Relaxed structures: La2Mo2C3

Films of La2Mo2C3 with (010) faces were cut to different thicknesses. Each has the bulk's composition, and bare surfaces. Indices refer to the conventional cell of the ordered crystal (C2/m). The in-plane lattice was held at the bulk's, and all atoms relaxed.

The (010) surface of La2Mo2C3 (C2/m), 3.4 Å film, relaxed in r2SCAN (VASP):
14
Lattice="11.0859 -0.0091 0 -0.1738 6.0024 0 0 0 14.7131" pbc="T T F"
La 1.635 1.679 5.912
La 9.277 4.314 5.912
C 0 0 6.785
C 8.146 0.139 7.053
C 2.766 5.855 7.053
Mo 6.877 1.818 7.197
Mo 4.036 4.175 7.197
Mo 9.665 1.169 7.516
Mo 1.247 4.824 7.516
C 8.396 2.849 7.66
C 2.517 3.144 7.66
C 5.456 2.997 7.928
La 3.821 1.318 8.801
La 7.091 4.676 8.801

The (010) surface of La2Mo2C3 (C2/m), 3.4 Å film, relaxed in PBEsol (VASP):
14
Lattice="11.0258 -0.0025 0 -0.1694 5.9302 0 0 0 14.7131" pbc="T T F"
La 1.599 1.674 5.949
La 9.258 4.254 5.949
C 0 0 6.814
C 8.101 0.132 7.029
C 2.755 5.796 7.029
Mo 6.847 1.793 7.172
Mo 4.01 4.135 7.172
Mo 9.607 1.168 7.541
Mo 1.249 4.759 7.541
C 8.353 2.83 7.684
C 2.504 3.098 7.684
C 5.428 2.964 7.899
La 3.83 1.29 8.764
La 7.027 4.638 8.764

The (010) surface of La2Mo2C3 (C2/m), 5.1 Å film, relaxed in r2SCAN (VASP):
21
Lattice="11.0859 -0.0091 0 -0.1738 6.0024 0 0 0 16.4261" pbc="T T F"
La 1.376 1.573 6.405
La 9.536 4.421 6.405
C 5.456 2.997 6.546
C 8.369 0.455 6.701
C 2.543 5.538 6.701
Mo 7.253 2.175 6.813
Mo 3.659 3.818 6.813
C 0 0 8.213
La 4.423 1.064 8.213
Mo 9.428 1.192 8.213
C 2.507 2.782 8.213
C 8.406 3.211 8.213
Mo 1.484 4.801 8.213
La 6.489 4.929 8.213
Mo 7.253 2.175 9.613
Mo 3.659 3.818 9.613
C 8.369 0.455 9.725
C 2.543 5.538 9.725
C 5.456 2.997 9.88
La 1.376 1.573 10.021
La 9.536 4.421 10.021

The (010) surface of La2Mo2C3 (C2/m), 5.1 Å film, relaxed in PBEsol (VASP):
21
Lattice="11.0258 -0.0025 0 -0.1694 5.9302 0 0 0 16.4261" pbc="T T F"
La 1.339 1.527 6.425
La 9.517 4.4 6.425
C 5.428 2.964 6.596
C 8.311 0.461 6.725
C 2.545 5.467 6.725
Mo 7.233 2.183 6.834
Mo 3.623 3.744 6.834
C 0 0 8.213
La 4.376 1.016 8.213
Mo 9.394 1.217 8.213
C 2.469 2.706 8.213
C 8.388 3.221 8.213
Mo 1.463 4.711 8.213
La 6.48 4.912 8.213
Mo 7.233 2.183 9.593
Mo 3.623 3.744 9.593
C 8.311 0.461 9.701
C 2.545 5.467 9.701
C 5.428 2.964 9.83
La 1.339 1.527 10.001
La 9.517 4.4 10.001

The (010) surface of La2Mo2C3 (C2/m), 6.9 Å film, relaxed in r2SCAN (VASP):
28
Lattice="11.0859 -0.0091 0 -0.1738 6.0024 0 0 0 18.1392" pbc="T T F"
La 1.357 1.668 6.404
La 9.555 4.325 6.404
C 5.456 2.997 6.547
C 8.275 0.288 6.721
Mo 7.24 2.055 6.698
Mo 3.672 3.938 6.698
C 2.637 5.706 6.721
C 0 0 8.022
La 4.416 1.195 8.168
C 8.261 2.887 8.203
C 2.651 3.107 8.203
La 6.496 4.798 8.168
Mo 9.303 0.955 8.256
Mo 1.609 5.039 8.256
C 8.281 0.101 9.936
Mo 7.239 2.033 9.883
Mo 3.673 3.96 9.883
C 2.631 5.892 9.936
La 1.04 1.801 9.971
La 9.873 4.192 9.971
C 5.456 2.997 10.117
Mo 9.302 0.932 11.441
C 8.267 2.7 11.419
C 2.645 3.293 11.419
Mo 1.61 5.061 11.441
C 0 0 11.592
La 4.099 1.329 11.735
La 6.813 4.665 11.735

The (010) surface of La2Mo2C3 (C2/m), 6.9 Å film, relaxed in PBEsol (VASP):
28
Lattice="11.0258 -0.0025 0 -0.1694 5.9302 0 0 0 18.1392" pbc="T T F"
La 1.335 1.665 6.456
La 9.521 4.263 6.456
C 5.428 2.964 6.585
C 8.242 0.286 6.744
Mo 7.211 2.038 6.734
Mo 3.646 3.889 6.734
C 2.615 5.642 6.744
C 0 0 8.045
La 4.394 1.169 8.166
C 8.235 2.878 8.231
C 2.621 3.049 8.231
La 6.463 4.759 8.166
Mo 9.263 0.958 8.283
Mo 1.593 4.969 8.283
C 8.219 0.083 9.908
Mo 7.191 2.003 9.856
Mo 3.666 3.925 9.856
C 2.638 5.845 9.908
La 1.035 1.795 9.973
La 9.822 4.133 9.973
C 5.428 2.964 10.094
Mo 9.243 0.923 11.405
C 8.212 2.675 11.396
C 2.644 3.252 11.396
Mo 1.613 5.005 11.405
C 0 0 11.554
La 4.093 1.299 11.683
La 6.764 4.629 11.683

The (010) surface of La2Mo2C3 (C2/m), 8.6 Å film, relaxed in r2SCAN (VASP):
35
Lattice="11.0859 -0.0091 0 -0.1738 6.0024 0 0 0 19.8523" pbc="T T F"
La 1.348 1.638 6.385
La 9.564 4.355 6.385
C 5.456 2.997 6.547
C 8.28 0.324 6.721
Mo 7.242 2.076 6.719
Mo 3.67 3.917 6.719
C 2.632 5.669 6.721
C 0 0 8.012
La 4.428 1.15 8.141
La 6.484 4.843 8.141
Mo 9.326 1.026 8.243
C 2.632 3.011 8.177
C 8.28 2.982 8.177
Mo 1.587 4.967 8.243
C 8.393 0.28 9.926
La 1.123 1.765 9.926
Mo 7.295 2.165 9.926
C 5.456 2.997 9.926
Mo 3.617 3.829 9.926
La 9.789 4.229 9.926
C 2.519 5.713 9.926
Mo 9.326 1.026 11.609
Mo 1.587 4.967 11.609
La 4.428 1.15 11.711
C 2.632 3.011 11.676
C 8.28 2.982 11.676
La 6.484 4.843 11.711
C 0 0 11.84
C 8.28 0.324 13.131
Mo 7.242 2.076 13.134
Mo 3.67 3.917 13.134
C 2.632 5.669 13.131
C 5.456 2.997 13.305
La 1.348 1.638 13.467
La 9.564 4.355 13.467

The (010) surface of La2Mo2C3 (C2/m), 8.6 Å film, relaxed in PBEsol (VASP):
35
Lattice="11.0258 -0.0025 0 -0.1694 5.9302 0 0 0 19.8523" pbc="T T F"
La 1.33 1.636 6.441
La 9.527 4.292 6.441
C 5.428 2.964 6.617
C 8.239 0.315 6.759
Mo 7.207 2.059 6.764
Mo 3.65 3.869 6.764
C 2.617 5.613 6.759
C 0 0 8.034
La 4.401 1.124 8.173
C 2.608 2.96 8.215
C 8.249 2.968 8.215
La 6.456 4.803 8.173
Mo 9.281 1.029 8.271
Mo 1.576 4.899 8.271
C 8.326 0.265 9.926
La 1.102 1.74 9.926
Mo 7.256 2.136 9.926
C 5.428 2.964 9.926
Mo 3.601 3.792 9.926
La 9.754 4.188 9.926
C 2.53 5.662 9.926
Mo 9.281 1.029 11.581
C 2.608 2.96 11.637
C 8.249 2.968 11.637
Mo 1.576 4.899 11.581
La 4.401 1.124 11.679
La 6.456 4.803 11.679
C 0 0 11.819
C 8.239 0.315 13.094
Mo 7.207 2.059 13.088
Mo 3.65 3.869 13.088
C 2.617 5.613 13.094
C 5.428 2.964 13.235
La 1.33 1.636 13.411
La 9.527 4.292 13.411
